Relaxed structures from a DFT study of these cases:
- a single Co adatom on Si(111), with one H on each top Si atom
- a 2-atom Co cluster on Si(111), with one H on each top Si atom
- a 3-atom Co cluster on Si(111), with one H on each top Si atom

They can include metastable forms and reference structures, such as a clean host or a free molecule. Learned potentials proposed many of the starting structures, and made any amorphous part.

A slab (Co3H18Si54, net moment 3 μB), relaxed in r2SCAN+rVV10 with the first 27 atoms held:
75
Lattice="11.531 0 0 -5.7655 9.9861 0 0 0 28.5" pbc="T T F"
H 1.922 1.11 2
H 5.766 1.11 2
H 9.609 1.11 2
H 0 4.438 2
H 3.844 4.438 2
H 7.687 4.438 2
H -1.922 7.767 2
H 1.922 7.767 2
H 5.766 7.767 2
Si 1.922 1.11 3.496
Si 5.766 1.11 3.496
Si 9.609 1.11 3.496
Si 0 4.438 3.496
Si 3.844 4.438 3.496
Si 7.687 4.438 3.496
Si -1.922 7.767 3.496
Si 1.922 7.767 3.496
Si 5.766 7.767 3.496
Si 0 0 4.28
Si 3.844 0 4.28
Si 7.687 0 4.28
Si -1.922 3.329 4.28
Si 1.922 3.329 4.28
Si 5.766 3.329 4.28
Si -3.844 6.657 4.28
Si 0 6.657 4.28
Si 3.844 6.657 4.28
Si 3.848 0.007 6.641
Si 7.673 0.004 6.642
Si 1.947 3.341 6.62
Si 5.762 3.309 6.639
Si 9.577 3.339 6.619
Si -3.825 6.657 6.641
Si -0.002 6.663 6.633
Si 3.817 6.653 6.639
Si 5.758 9.948 6.631
Si -0.005 2.222 7.256
Si 5.76 5.548 7.366
Si -3.836 8.881 7.437
Si 3.819 8.876 7.436
Si 3.839 2.215 7.47
Si 7.681 2.213 7.473
Si -1.901 5.543 7.453
Si 1.89 5.542 7.461
Si -0.009 8.877 7.454
Si 0.002 2.454 9.541
Si 5.749 5.58 9.693
Si 3.834 2.221 9.844
Si -1.833 5.489 9.821
Si 1.805 5.484 9.829
Si -3.839 8.866 9.797
Si -0.009 8.868 9.82
Si 3.804 8.858 9.796
Si 7.671 2.233 9.851
Si 5.75 7.771 10.529
Si 1.78 1.088 10.613
Si 5.751 1.096 10.631
Si 9.746 1.087 10.588
Co -1.856 3.332 10.616
Co 1.841 3.318 10.647
Si 3.882 4.483 10.567
Si 7.62 4.497 10.572
Si -1.921 7.723 10.579
Si 1.895 7.715 10.581
Si -0.002 4.44 11.198
Co -0.018 1.868 11.684
H 5.749 7.709 12.023
H 10.332 0.843 12.143
H 5.749 1.078 12.126
H 4.009 4.545 12.065
H 7.508 4.559 12.069
H -1.945 7.747 12.075
H 1.913 7.751 12.077
H 1.148 0.829 12.15
H -0.032 5.263 12.453

A slab (Co3H18Si54, net moment 2.5 μB), relaxed in r2SCAN+rVV10 with the first 27 atoms held:
75
Lattice="11.531 0 0 -5.7655 9.9861 0 0 0 28.5" pbc="T T F"
H 1.922 1.11 2
H 5.766 1.11 2
H 9.609 1.11 2
H 0 4.438 2
H 3.844 4.438 2
H 7.687 4.438 2
H -1.922 7.767 2
H 1.922 7.767 2
H 5.766 7.767 2
Si 1.922 1.11 3.496
Si 5.766 1.11 3.496
Si 9.609 1.11 3.496
Si 0 4.438 3.496
Si 3.844 4.438 3.496
Si 7.687 4.438 3.496
Si -1.922 7.767 3.496
Si 1.922 7.767 3.496
Si 5.766 7.767 3.496
Si 0 0 4.28
Si 3.844 0 4.28
Si 7.687 0 4.28
Si -1.922 3.329 4.28
Si 1.922 3.329 4.28
Si 5.766 3.329 4.28
Si -3.844 6.657 4.28
Si 0 6.657 4.28
Si 3.844 6.657 4.28
Si -0.003 0.03 6.634
Si 3.86 0.006 6.627
Si 7.681 0.011 6.64
Si -1.917 3.329 6.635
Si 1.924 3.303 6.604
Si 5.767 3.325 6.639
Si 7.677 6.631 6.641
Si -0.019 6.676 6.611
Si 3.883 6.68 6.629
Si 1.936 5.548 7.251
Si -3.841 8.874 7.348
Si 3.842 2.223 7.433
Si 7.693 2.227 7.445
Si -1.911 5.544 7.43
Si 3.843 8.898 7.425
Si 0.006 2.247 7.468
Si 5.753 5.526 7.477
Si 0.002 8.879 7.453
Si 1.61 5.385 9.504
Si -3.856 8.87 9.667
Si 3.819 2.233 9.788
Si 7.711 2.24 9.806
Si 0.071 2.374 9.843
Si -1.789 5.534 9.785
Si 5.767 5.505 9.85
Si -0.009 8.865 9.824
Si 3.89 8.937 9.78
Si 2.027 7.655 10.477
Si 5.785 7.76 10.521
Si 1.921 1.043 10.589
Si 5.766 1.137 10.583
Si 9.674 1.195 10.576
Co 2.032 3.431 10.617
Si 7.783 4.467 10.565
Co 0.017 6.609 10.597
Si -2.003 7.797 10.607
Si 4.03 4.426 11.143
Si 0.187 4.515 11.325
Co 2.248 5.77 11.59
H 5.84 7.836 12.014
H 1.949 0.842 12.074
H 5.763 1.132 12.077
H 9.639 1.147 12.071
H 7.789 4.454 12.06
H 2.325 7.291 12.092
H -2.204 7.896 12.088
H 4.882 3.789 12.201
H 3.64 5.711 12.246

A slab (Co3H18Si54, net moment 1 μB), relaxed in PBEsol with the first 27 atoms held:
75
Lattice="11.531 0 0 -5.7655 9.9861 0 0 0 28.5" pbc="T T F"
H 1.922 1.11 2
H 5.766 1.11 2
H 9.609 1.11 2
H 0 4.438 2
H 3.844 4.438 2
H 7.687 4.438 2
H -1.922 7.767 2
H 1.922 7.767 2
H 5.766 7.767 2
Si 1.922 1.11 3.496
Si 5.766 1.11 3.496
Si 9.609 1.11 3.496
Si 0 4.438 3.496
Si 3.844 4.438 3.496
Si 7.687 4.438 3.496
Si -1.922 7.767 3.496
Si 1.922 7.767 3.496
Si 5.766 7.767 3.496
Si 0 0 4.28
Si 3.844 0 4.28
Si 7.687 0 4.28
Si -1.922 3.329 4.28
Si 1.922 3.329 4.28
Si 5.766 3.329 4.28
Si -3.844 6.657 4.28
Si 0 6.657 4.28
Si 3.844 6.657 4.28
Si 0.001 0.029 6.629
Si 3.862 0.011 6.626
Si 7.678 0.014 6.636
Si -1.921 3.327 6.623
Si 1.924 3.301 6.599
Si 5.766 3.325 6.635
Si 7.683 6.629 6.642
Si -0.025 6.68 6.615
Si 3.888 6.684 6.629
Si 1.933 5.551 7.24
Si -3.837 8.875 7.347
Si 3.84 2.228 7.433
Si 7.692 2.23 7.443
Si -1.907 5.531 7.438
Si 3.844 8.904 7.413
Si 0.001 2.249 7.45
Si 5.757 5.528 7.469
Si 0.005 8.884 7.457
Si 1.554 5.323 9.485
Si -3.849 8.873 9.669
Si 3.814 2.263 9.784
Si 7.712 2.251 9.801
Si 0.062 2.44 9.805
Si -1.731 5.463 9.788
Si 5.762 5.508 9.834
Si -0.008 8.894 9.822
Si 3.901 8.949 9.762
Si 2.018 7.688 10.461
Si 5.789 7.763 10.507
Si 1.927 1.072 10.558
Si 5.758 1.163 10.577
Si 9.691 1.219 10.552
Co 1.983 3.441 10.633
Si 7.789 4.483 10.553
Co 0.042 6.611 10.599
Si -1.969 7.773 10.582
Si 3.996 4.449 11.102
Si 0.189 4.54 11.395
Co 2.232 5.802 11.541
H 5.825 7.836 12.012
H 1.926 0.884 12.059
H 5.757 1.16 12.083
H 9.665 1.166 12.058
H 7.781 4.465 12.061
H 2.349 7.267 12.101
H -2.165 7.883 12.077
H 4.853 3.841 12.194
H 3.577 5.739 12.258

A slab (Co3H18Si54, net moment 1 μB), relaxed in rev-vdW-DF2 with the first 27 atoms held:
75
Lattice="11.531 0 0 -5.7655 9.9861 0 0 0 28.5" pbc="T T F"
H 1.922 1.11 2
H 5.766 1.11 2
H 9.609 1.11 2
H 0 4.438 2
H 3.844 4.438 2
H 7.687 4.438 2
H -1.922 7.767 2
H 1.922 7.767 2
H 5.766 7.767 2
Si 1.922 1.11 3.496
Si 5.766 1.11 3.496
Si 9.609 1.11 3.496
Si 0 4.438 3.496
Si 3.844 4.438 3.496
Si 7.687 4.438 3.496
Si -1.922 7.767 3.496
Si 1.922 7.767 3.496
Si 5.766 7.767 3.496
Si 0 0 4.28
Si 3.844 0 4.28
Si 7.687 0 4.28
Si -1.922 3.329 4.28
Si 1.922 3.329 4.28
Si 5.766 3.329 4.28
Si -3.844 6.657 4.28
Si 0 6.657 4.28
Si 3.844 6.657 4.28
Si 0.002 0.029 6.638
Si 3.861 0.011 6.636
Si 7.68 0.015 6.648
Si -1.915 3.329 6.637
Si 1.926 3.305 6.611
Si 5.767 3.324 6.648
Si -0.023 6.68 6.624
Si 3.88 6.679 6.644
Si 7.678 6.629 6.651
Si 1.927 5.549 7.287
Si -3.838 8.873 7.366
Si 3.846 8.902 7.432
Si 0.008 2.246 7.474
Si 3.841 2.227 7.455
Si 7.696 2.231 7.463
Si -1.909 5.538 7.454
Si 5.753 5.526 7.493
Si 0.004 8.885 7.474
Si 1.555 5.323 9.549
Si -3.855 8.866 9.693
Si 3.821 2.253 9.816
Si 7.72 2.251 9.832
Si 0.079 2.422 9.841
Si -1.746 5.484 9.811
Si 3.904 8.95 9.789
Si 5.766 5.508 9.87
Si -0.013 8.902 9.851
Si 2.014 7.716 10.519
Si 1.936 1.056 10.595
Si 5.768 1.164 10.62
Si 9.697 1.217 10.596
Si 7.795 4.482 10.595
Si -1.976 7.784 10.62
Si 5.788 7.762 10.55
Co 1.996 3.453 10.698
Co 0.042 6.593 10.663
Si 4.026 4.445 11.174
Si 0.216 4.546 11.528
Co 2.265 5.831 11.614
H 1.94 0.868 12.095
H 5.766 1.151 12.124
H 9.671 1.16 12.101
H 7.795 4.469 12.101
H 2.349 7.337 12.148
H 5.83 7.84 12.053
H -2.172 7.897 12.114
H 4.877 3.822 12.256
H 3.628 5.74 12.323
